Relaxed structures from a DFT study of these cases:
- the reaction Co* + CO(g) → Co(CO)* at the added Co atom (originally bonded to 4 Cl) on CoCl2(10-14) with one added CoCl2 unit
- the reaction Co(CO)* + 2 Cl* → CoCl2(CO)(g) at the added Co atom (originally bonded to 4 Cl) on CoCl2(10-14) with one added CoCl2 unit
- the reaction Co* + 2 Cl* → CoCl2(g) at the added Co atom (originally bonded to 4 Cl) on CoCl2(10-14) with one added CoCl2 unit
- the reaction Co* + 2 Cl* + CO(g) → CoCl2(CO)(g) at the added Co atom (originally bonded to 4 Cl) on CoCl2(10-14) with one added CoCl2 unit
- the etch reaction CoCl2(s) + CO(g) → CoCl2(CO)(g) of bulk CoCl2 (R-3m)
- the added Co atom (originally bonded to 4 Cl) carrying 1 CO on CoCl2(10-14) with one added CoCl2 unit

They can include metastable forms and reference structures, such as a clean host or a free molecule. Learned potentials proposed many of the starting structures, and made any amorphous part.

A slab (CCl50Co25O, net moment 75 μB), relaxed in r2SCAN+rVV10 with the first 18 atoms held:
77
Lattice="12.6963 0 0 4.9352 11.6979 0 0 0 30" pbc="T T F"
Cl 12.586 0.162 6.004
Cl 2.826 2.115 6
Cl 5.766 4.064 6.002
Cl 8.706 6.013 6.003
Cl 11.646 7.96 6.004
Cl 14.584 9.909 6.005
Cl 7.898 0.851 6.411
Cl 10.836 2.801 6.411
Cl 13.774 4.753 6.413
Cl 4.016 6.702 6.414
Cl 6.955 8.65 6.414
Cl 9.894 10.598 6.411
Co 10.335 0.365 6.519
Co 13.272 2.317 6.518
Co 3.514 4.268 6.518
Co 6.454 6.216 6.52
Co 9.395 8.165 6.52
Co 12.332 10.114 6.519
Co 7.801 1.002 8.817
Co 10.735 2.948 8.818
Co 13.67 4.912 8.82
Co 3.906 6.876 8.837
Co 6.837 8.82 8.836
Co 9.786 10.759 8.819
Cl 10.204 0.564 8.859
Cl 5.421 1.408 8.862
Cl 13.136 2.521 8.855
Cl 8.353 3.354 8.86
Cl 3.376 4.488 8.853
Cl 11.285 5.299 8.863
Cl 6.305 6.44 8.858
Cl 14.227 7.271 8.89
Cl 9.242 8.38 8.854
Cl 4.455 9.23 8.918
Cl 12.197 10.321 8.855
Cl 7.397 11.163 8.89
Cl 7.743 1.107 11.26
Co 5.37 1.505 11.306
Cl 2.985 1.947 11.256
Cl 10.661 3.043 11.261
Co 8.284 3.458 11.301
Cl 5.894 3.896 11.278
Cl 13.602 4.99 11.259
Co 11.216 5.384 11.307
Cl 8.809 5.83 11.278
Cl 3.841 6.961 11.291
Co 14.146 7.343 11.338
Cl 11.736 7.753 11.256
Cl 6.783 8.914 11.291
Cl 9.74 10.852 11.258
Co 7.361 11.265 11.338
Co 4.388 9.33 11.369
Cl 14.682 9.707 11.449
Cl 4.973 11.69 11.451
Co 2.828 2.185 13.578
Co 5.747 4.111 13.613
Co 8.669 6.05 13.613
Co 11.578 7.991 13.578
Cl 5.278 1.69 13.721
Cl 8.184 3.609 13.735
Cl 11.081 5.541 13.722
Cl 13.969 7.401 13.765
Cl 4.302 9.457 13.789
Cl 7.378 11.449 13.764
Co 12.741 0.132 13.898
Cl 13.265 2.427 13.933
Co 14.551 9.758 13.894
Cl 12.233 10.167 13.929
Cl 10.23 0.521 13.961
Cl 3.506 4.321 14.141
Cl 6.429 6.255 14.147
Cl 9.346 8.197 14.14
Co 10.551 0.061 16.143
Cl 0.044 0.081 16.33
Cl 14.601 9.754 16.324
C 9.715 1.329 17.252
O 9.207 2.094 17.909

A slab (CCl50Co25O, net moment 75 μB), relaxed in r2SCAN+rVV10 with the first 18 atoms held:
77
Lattice="12.6963 0 0 4.9352 11.6979 0 0 0 30" pbc="T T F"
Cl 12.586 0.162 6.004
Cl 2.826 2.115 6
Cl 5.766 4.064 6.002
Cl 8.706 6.013 6.003
Cl 11.646 7.96 6.004
Cl 14.584 9.909 6.005
Cl 7.898 0.851 6.411
Cl 10.836 2.801 6.411
Cl 13.774 4.753 6.413
Cl 4.016 6.702 6.414
Cl 6.955 8.65 6.414
Cl 9.894 10.598 6.411
Co 10.335 0.365 6.519
Co 13.272 2.317 6.518
Co 3.514 4.268 6.518
Co 6.454 6.216 6.52
Co 9.395 8.165 6.52
Co 12.332 10.114 6.519
Co 7.799 1.003 8.824
Co 10.735 2.951 8.824
Co 13.668 4.914 8.825
Co 3.904 6.868 8.825
Co 6.845 8.819 8.824
Co 9.785 10.762 8.823
Cl 10.204 0.564 8.86
Cl 5.416 1.409 8.868
Cl 13.137 2.521 8.856
Cl 8.354 3.353 8.869
Cl 3.375 4.487 8.853
Cl 11.286 5.304 8.869
Cl 6.305 6.44 8.855
Cl 14.225 7.274 8.897
Cl 9.245 8.381 8.854
Cl 4.45 9.237 8.862
Cl 12.196 10.32 8.856
Cl 7.394 11.165 8.897
Cl 7.737 1.098 11.264
Co 5.364 1.506 11.315
Cl 2.972 1.951 11.275
Cl 10.671 3.045 11.264
Co 8.292 3.446 11.315
Cl 5.896 3.895 11.293
Cl 13.605 4.994 11.262
Co 11.217 5.391 11.316
Cl 8.809 5.828 11.293
Cl 3.855 6.976 11.266
Cl 11.737 7.767 11.275
Cl 6.764 8.906 11.265
Co 4.372 9.356 11.252
Cl 9.737 10.85 11.262
Co 14.147 7.344 11.352
Co 7.362 11.264 11.352
Cl 14.722 9.708 11.493
Cl 4.959 11.654 11.494
Co 2.833 2.195 13.607
Co 5.768 4.081 13.636
Co 8.688 6.02 13.636
Co 11.566 7.991 13.608
Cl 5.274 1.68 13.729
Cl 8.195 3.592 13.731
Cl 11.091 5.541 13.729
Cl 13.962 7.421 13.75
Cl 7.36 11.465 13.75
Cl 4.465 9.212 13.841
Co 12.669 0.21 13.934
Co 14.508 9.852 13.935
Cl 10.35 0.346 14.058
Cl 13.296 2.458 14.064
Cl 12.193 10.15 14.063
Cl 3.53 4.338 14.151
Cl 6.447 6.225 14.215
Cl 9.32 8.182 14.15
Co 4.231 9.565 16.07
Cl 14.757 9.436 16.348
Cl 5.197 11.512 16.345
C 5.134 8.217 17.054
O 5.658 7.429 17.667

A slab (CCl50Co25O, net moment 75 μB), relaxed in r2SCAN+rVV10 with the first 18 atoms held:
77
Lattice="12.6963 0 0 4.9352 11.6979 0 0 0 30" pbc="T T F"
Cl 12.586 0.162 6.004
Cl 2.826 2.115 6
Cl 5.766 4.064 6.002
Cl 8.706 6.013 6.003
Cl 11.646 7.96 6.004
Cl 14.584 9.909 6.005
Cl 7.898 0.851 6.411
Cl 10.836 2.801 6.411
Cl 13.774 4.753 6.413
Cl 4.016 6.702 6.414
Cl 6.955 8.65 6.414
Cl 9.894 10.598 6.411
Co 10.335 0.365 6.519
Co 13.272 2.317 6.518
Co 3.514 4.268 6.518
Co 6.454 6.216 6.52
Co 9.395 8.165 6.52
Co 12.332 10.114 6.519
Co 7.797 0.999 8.817
Co 10.732 2.963 8.82
Co 13.663 4.927 8.836
Co 3.898 6.871 8.837
Co 6.848 8.809 8.82
Co 9.798 10.75 8.818
Cl 10.198 0.572 8.855
Cl 5.414 1.405 8.859
Cl 13.135 2.54 8.853
Cl 8.348 3.351 8.862
Cl 3.366 4.491 8.857
Cl 11.288 5.321 8.89
Cl 6.304 6.43 8.855
Cl 14.212 7.281 8.919
Cl 9.259 8.371 8.856
Cl 4.459 9.213 8.89
Cl 12.201 10.313 8.859
Cl 7.418 11.157 8.862
Cl 7.723 1.095 11.26
Co 5.346 1.509 11.3
Cl 2.956 1.948 11.278
Cl 10.663 3.042 11.259
Co 8.278 3.435 11.306
Cl 5.871 3.882 11.278
Cl 13.598 5.012 11.292
Co 11.208 5.394 11.34
Cl 8.798 5.804 11.257
Cl 3.845 6.963 11.291
Cl 6.802 8.904 11.258
Co 4.424 9.315 11.337
Cl 9.739 10.856 11.26
Co 7.366 11.255 11.305
Cl 4.982 11.696 11.255
Co 14.146 7.38 11.37
Cl 11.743 7.758 11.449
Cl 14.733 9.74 11.448
Co 12.586 0.236 13.578
Co 2.807 2.161 13.613
Co 5.731 4.101 13.614
Co 8.639 6.042 13.579
Cl 5.247 1.659 13.733
Cl 8.143 3.592 13.722
Cl 7.275 11.44 13.721
Cl 11.031 5.454 13.766
Cl 14.059 7.508 13.788
Cl 4.44 9.5 13.763
Cl 10.327 0.475 13.932
Co 11.61 7.814 13.894
Cl 9.291 8.219 13.93
Co 14.738 9.877 13.893
Cl 12.232 10.272 13.947
Cl 13.262 2.373 14.138
Cl 3.49 4.304 14.149
Cl 6.406 6.248 14.14
Co 12.539 9.814 16.132
Cl 11.651 7.815 16.328
Cl 14.729 9.824 16.321
C 11.732 11.123 17.216
O 6.326 0.23 17.853

A slab (CCl50Co25O, net moment 73 μB), relaxed in r2SCAN+rVV10 with the first 18 atoms held:
77
Lattice="12.6963 0 0 4.9352 11.6979 0 0 0 30" pbc="T T F"
Cl 12.586 0.162 6.004
Cl 2.826 2.115 6
Cl 5.766 4.064 6.002
Cl 8.706 6.013 6.003
Cl 11.646 7.96 6.004
Cl 14.584 9.909 6.005
Cl 7.898 0.851 6.411
Cl 10.836 2.801 6.411
Cl 13.774 4.753 6.413
Cl 4.016 6.702 6.414
Cl 6.955 8.65 6.414
Cl 9.894 10.598 6.411
Co 10.335 0.365 6.519
Co 13.272 2.317 6.518
Co 3.514 4.268 6.518
Co 6.454 6.216 6.52
Co 9.395 8.165 6.52
Co 12.332 10.114 6.519
Co 7.798 0.996 8.818
Co 10.732 2.965 8.818
Co 13.665 4.929 8.838
Co 3.896 6.87 8.839
Co 6.846 8.81 8.819
Co 9.801 10.747 8.819
Cl 10.199 0.571 8.855
Cl 5.417 1.401 8.858
Cl 13.134 2.542 8.852
Cl 8.347 3.348 8.858
Cl 3.367 4.491 8.857
Cl 11.29 5.329 8.888
Cl 6.301 6.431 8.854
Cl 14.214 7.281 8.938
Cl 9.259 8.369 8.855
Cl 4.451 9.215 8.889
Cl 12.203 10.309 8.859
Cl 7.422 11.157 8.859
Cl 10.664 3.045 11.249
Cl 8.801 5.806 11.243
Cl 6.798 8.903 11.25
Cl 4.98 11.694 11.243
Cl 7.726 1.089 11.262
Co 5.348 1.505 11.299
Cl 2.957 1.944 11.272
Co 8.279 3.432 11.3
Cl 5.874 3.879 11.271
Cl 13.595 5.007 11.294
Co 11.208 5.404 11.329
Cl 3.851 6.966 11.295
Co 4.414 9.32 11.33
Cl 9.743 10.85 11.263
Co 7.369 11.252 11.301
Co 14.157 7.366 11.404
Cl 11.764 7.778 11.49
Cl 14.707 9.731 11.49
Co 12.599 0.249 13.563
Co 2.82 2.155 13.609
Co 5.732 4.087 13.609
Co 8.622 6.033 13.563
Cl 5.252 1.65 13.724
Cl 8.144 3.592 13.714
Cl 11.023 5.426 13.749
Cl 4.467 9.499 13.75
Cl 7.274 11.439 13.714
Cl 14.095 7.459 13.832
Cl 10.345 0.497 13.915
Co 11.588 7.772 13.913
Cl 9.27 8.205 13.917
Co 14.78 9.892 13.911
Cl 13.275 2.382 14.131
Cl 3.495 4.298 14.147
Cl 6.394 6.24 14.131
Cl 12.358 10.067 14.523
Cl 11.456 7.612 16.36
Cl 14.972 9.954 16.358
Co 12.975 9.142 16.528
C 13.297 8.659 18.182
O 13.506 8.347 19.253

A slab (CCl50Co25O, net moment 73 μB), relaxed in r2SCAN+rVV10 with the first 18 atoms held:
77
Lattice="12.6963 0 0 4.9352 11.6979 0 0 0 30" pbc="T T F"
Cl 12.586 0.162 6.004
Cl 2.826 2.115 6
Cl 5.766 4.064 6.002
Cl 8.706 6.013 6.003
Cl 11.646 7.96 6.004
Cl 14.584 9.909 6.005
Cl 7.898 0.851 6.411
Cl 10.836 2.801 6.411
Cl 13.774 4.753 6.413
Cl 4.016 6.702 6.414
Cl 6.955 8.65 6.414
Cl 9.894 10.598 6.411
Co 10.335 0.365 6.519
Co 13.272 2.317 6.518
Co 3.514 4.268 6.518
Co 6.454 6.216 6.52
Co 9.395 8.165 6.52
Co 12.332 10.114 6.519
Co 7.798 0.996 8.819
Co 10.73 2.966 8.817
Cl 8.349 3.348 8.849
Co 13.667 4.927 8.841
Co 3.896 6.868 8.842
Co 6.846 8.811 8.819
Co 9.8 10.747 8.82
Cl 7.418 11.153 8.848
Cl 10.199 0.566 8.854
Cl 5.418 1.399 8.852
Cl 13.135 2.55 8.854
Cl 3.364 4.496 8.858
Cl 11.299 5.337 8.898
Cl 6.294 6.433 8.855
Cl 14.207 7.289 8.907
Cl 9.263 8.368 8.855
Cl 4.439 9.208 8.899
Cl 12.205 10.305 8.859
Cl 0.043 0.005 11.226
Cl 10.664 3.039 11.239
Cl 8.791 5.809 11.227
Cl 6.804 8.902 11.241
Cl 7.726 1.089 11.256
Co 5.348 1.505 11.296
Cl 2.957 1.949 11.255
Co 8.274 3.434 11.293
Cl 5.869 3.88 11.256
Cl 13.611 5.047 11.311
Co 11.198 5.394 11.337
Cl 3.807 6.967 11.312
Co 14.13 7.405 11.323
Co 4.425 9.325 11.338
Cl 9.741 10.85 11.257
Co 7.367 11.258 11.293
Cl 11.805 7.779 11.562
Cl 14.688 9.692 11.563
Co 12.614 0.269 13.556
Co 2.823 2.168 13.596
Co 5.718 4.087 13.597
Co 8.597 6.026 13.556
Cl 5.245 1.66 13.715
Cl 8.123 3.585 13.7
Cl 10.975 5.402 13.709
Cl 4.504 9.534 13.711
Cl 7.288 11.456 13.7
Cl 10.364 0.526 13.946
Cl 9.234 8.198 13.946
Co 11.528 7.795 13.973
Co 14.781 9.954 13.975
Cl 13.281 2.405 14.111
Cl 3.483 4.315 14.124
Cl 6.369 6.241 14.111
Cl 14.097 7.456 14.222
Cl 12.354 10.082 14.429
Co 13.322 8.621 16.175
Cl 11.586 7.283 16.309
Cl 15.23 9.701 16.31
C 12.779 9.438 17.616
O 12.411 9.993 18.534

A slab (CCl50Co25O, net moment 73 μB), relaxed in r2SCAN+rVV10 with the first 18 atoms held:
77
Lattice="12.6963 0 0 4.9352 11.6979 0 0 0 30" pbc="T T F"
Cl 12.586 0.162 6.004
Cl 2.826 2.115 6
Cl 5.766 4.064 6.002
Cl 8.706 6.013 6.003
Cl 11.646 7.96 6.004
Cl 14.584 9.909 6.005
Cl 7.898 0.851 6.411
Cl 10.836 2.801 6.411
Cl 13.774 4.753 6.413
Cl 4.016 6.702 6.414
Cl 6.955 8.65 6.414
Cl 9.894 10.598 6.411
Co 10.335 0.365 6.519
Co 13.272 2.317 6.518
Co 3.514 4.268 6.518
Co 6.454 6.216 6.52
Co 9.395 8.165 6.52
Co 12.332 10.114 6.519
Co 7.795 1.002 8.816
Co 10.73 2.964 8.819
Co 13.665 4.923 8.835
Co 3.901 6.871 8.836
Co 6.849 8.807 8.825
Co 9.795 10.752 8.818
Cl 10.197 0.574 8.854
Cl 5.412 1.407 8.86
Cl 13.134 2.537 8.853
Cl 8.347 3.354 8.864
Cl 3.368 4.49 8.856
Cl 11.287 5.32 8.888
Cl 6.306 6.429 8.856
Cl 14.213 7.279 8.909
Cl 9.258 8.371 8.856
Cl 4.464 9.212 8.893
Cl 12.198 10.314 8.858
Cl 7.414 11.155 8.866
Cl 7.722 1.097 11.257
Co 5.343 1.51 11.302
Cl 2.954 1.947 11.285
Cl 10.663 3.041 11.257
Co 8.279 3.436 11.309
Cl 5.871 3.882 11.284
Cl 13.6 5.009 11.285
Co 11.21 5.391 11.336
Cl 8.801 5.808 11.271
Cl 3.844 6.963 11.289
Cl 6.8 8.902 11.268
Co 4.422 9.313 11.347
Cl 9.736 10.856 11.26
Co 7.362 11.254 11.311
Cl 4.979 11.694 11.269
Co 14.145 7.383 11.351
Cl 11.742 7.752 11.449
Cl 14.737 9.749 11.413
Co 12.584 0.234 13.595
Co 2.814 2.159 13.621
Co 5.737 4.104 13.619
Co 8.652 6.03 13.597
Cl 5.245 1.656 13.738
Cl 8.144 3.587 13.726
Cl 7.274 11.43 13.726
Cl 11.041 5.43 13.768
Cl 14.06 7.509 13.76
Cl 4.399 9.502 13.779
Co 14.692 9.916 13.843
Co 11.652 7.769 13.905
Cl 12.243 10.326 13.858
Cl 10.337 0.498 13.966
Cl 9.337 8.203 13.971
Cl 6.422 6.251 14.149
Cl 13.275 2.371 14.152
Cl 3.498 4.307 14.151
Co 12.203 9.812 16.041
Cl 14.375 9.796 16.264
C 10.514 10.357 16.3
Cl 11.745 7.686 16.374
O 9.465 10.734 16.5

A slab (CCl50Co25O, net moment 75 μB), relaxed in r2SCAN+rVV10 with the first 18 atoms held:
77
Lattice="12.6963 0 0 4.9352 11.6979 0 0 0 30" pbc="T T F"
Cl 12.586 0.162 6.004
Cl 2.826 2.115 6
Cl 5.766 4.064 6.002
Cl 8.706 6.013 6.003
Cl 11.646 7.96 6.004
Cl 14.584 9.909 6.005
Cl 7.898 0.851 6.411
Cl 10.836 2.801 6.411
Cl 13.774 4.753 6.413
Cl 4.016 6.702 6.414
Cl 6.955 8.65 6.414
Cl 9.894 10.598 6.411
Co 10.335 0.365 6.519
Co 13.272 2.317 6.518
Co 3.514 4.268 6.518
Co 6.454 6.216 6.52
Co 9.395 8.165 6.52
Co 12.332 10.114 6.519
Co 7.795 1 8.816
Co 10.731 2.964 8.819
Co 13.664 4.927 8.836
Co 3.897 6.872 8.836
Co 6.846 8.81 8.821
Co 9.796 10.751 8.817
Cl 10.197 0.572 8.855
Cl 5.413 1.406 8.858
Cl 13.134 2.54 8.853
Cl 8.347 3.351 8.861
Cl 3.366 4.492 8.857
Cl 11.288 5.321 8.889
Cl 6.302 6.431 8.855
Cl 14.212 7.281 8.92
Cl 9.257 8.371 8.856
Cl 4.457 9.214 8.891
Cl 12.2 10.313 8.859
Cl 7.416 11.157 8.862
Cl 0.046 -0.001 11.256
Cl 7.721 1.096 11.258
Co 5.344 1.509 11.3
Cl 2.955 1.948 11.278
Cl 10.662 3.042 11.257
Co 8.276 3.437 11.305
Cl 5.869 3.882 11.278
Cl 13.599 5.011 11.292
Co 11.208 5.393 11.338
Cl 8.797 5.804 11.254
Cl 3.846 6.966 11.294
Cl 6.798 8.904 11.26
Co 4.421 9.318 11.34
Cl 9.738 10.856 11.259
Co 7.366 11.254 11.307
Co 14.148 7.379 11.372
Cl 11.744 7.757 11.447
Cl 14.732 9.741 11.448
Co 12.576 0.236 13.577
Co 2.804 2.157 13.614
Co 5.727 4.101 13.613
Co 8.635 6.041 13.576
Cl 5.245 1.659 13.734
Cl 8.14 3.594 13.721
Cl 7.273 11.439 13.72
Cl 11.03 5.452 13.763
Cl 14.06 7.513 13.791
Cl 4.432 9.508 13.771
Cl 10.315 0.486 13.919
Co 11.61 7.811 13.891
Cl 9.29 8.216 13.928
Co 14.727 9.888 13.896
Cl 12.219 10.267 13.938
Cl 13.259 2.369 14.144
Cl 3.487 4.302 14.15
Cl 6.402 6.249 14.136
Co 12.51 9.818 16.129
Cl 11.657 7.799 16.319
Cl 14.701 9.86 16.323
C 11.618 11.079 17.205
O 6.125 0.136 17.834

A slab (CCl50Co25O, net moment 75 μB), relaxed in r2SCAN+rVV10 with the first 18 atoms held:
77
Lattice="12.6963 0 0 4.9352 11.6979 0 0 0 30" pbc="T T F"
Cl 12.586 0.162 6.004
Cl 2.826 2.115 6
Cl 5.766 4.064 6.002
Cl 8.706 6.013 6.003
Cl 11.646 7.96 6.004
Cl 14.584 9.909 6.005
Cl 7.898 0.851 6.411
Cl 10.836 2.801 6.411
Cl 13.774 4.753 6.413
Cl 4.016 6.702 6.414
Cl 6.955 8.65 6.414
Cl 9.894 10.598 6.411
Co 10.335 0.365 6.519
Co 13.272 2.317 6.518
Co 3.514 4.268 6.518
Co 6.454 6.216 6.52
Co 9.395 8.165 6.52
Co 12.332 10.114 6.519
Co 7.796 0.999 8.817
Co 10.732 2.962 8.82
Co 13.663 4.928 8.835
Co 3.898 6.871 8.837
Co 6.848 8.808 8.822
Co 9.798 10.75 8.818
Cl 10.198 0.571 8.855
Cl 5.414 1.405 8.86
Cl 13.135 2.539 8.853
Cl 8.348 3.35 8.861
Cl 3.366 4.491 8.857
Cl 11.288 5.321 8.889
Cl 6.304 6.43 8.855
Cl 14.212 7.281 8.919
Cl 9.258 8.371 8.856
Cl 4.459 9.213 8.89
Cl 12.201 10.313 8.859
Cl 7.417 11.156 8.862
Cl 7.723 1.094 11.26
Co 5.346 1.507 11.302
Cl 2.955 1.948 11.277
Cl 10.663 3.041 11.258
Co 8.277 3.436 11.305
Cl 5.871 3.881 11.277
Cl 13.599 5.01 11.29
Co 11.208 5.393 11.338
Cl 8.798 5.804 11.256
Cl 3.846 6.964 11.291
Cl 6.801 8.903 11.259
Co 4.422 9.316 11.337
Cl 9.739 10.855 11.261
Co 7.366 11.254 11.306
Cl 4.981 11.696 11.256
Co 14.147 7.379 11.37
Cl 11.744 7.757 11.452
Cl 14.732 9.74 11.451
Co 12.585 0.235 13.579
Co 2.805 2.162 13.611
Co 5.728 4.1 13.612
Co 8.638 6.039 13.579
Cl 5.244 1.661 13.734
Cl 8.142 3.592 13.721
Cl 7.274 11.44 13.721
Cl 11.032 5.448 13.763
Cl 14.063 7.507 13.788
Cl 4.439 9.499 13.764
Cl 10.326 0.476 13.935
Co 11.614 7.804 13.898
Cl 9.296 8.213 13.936
Co 14.737 9.878 13.897
Cl 12.228 10.268 13.963
Cl 13.261 2.372 14.139
Cl 3.487 4.306 14.145
Cl 6.405 6.247 14.139
Co 12.541 9.797 16.144
Cl 11.669 7.787 16.328
Cl 14.73 9.826 16.327
C 11.701 11.054 17.262
O 6.258 0.114 17.929
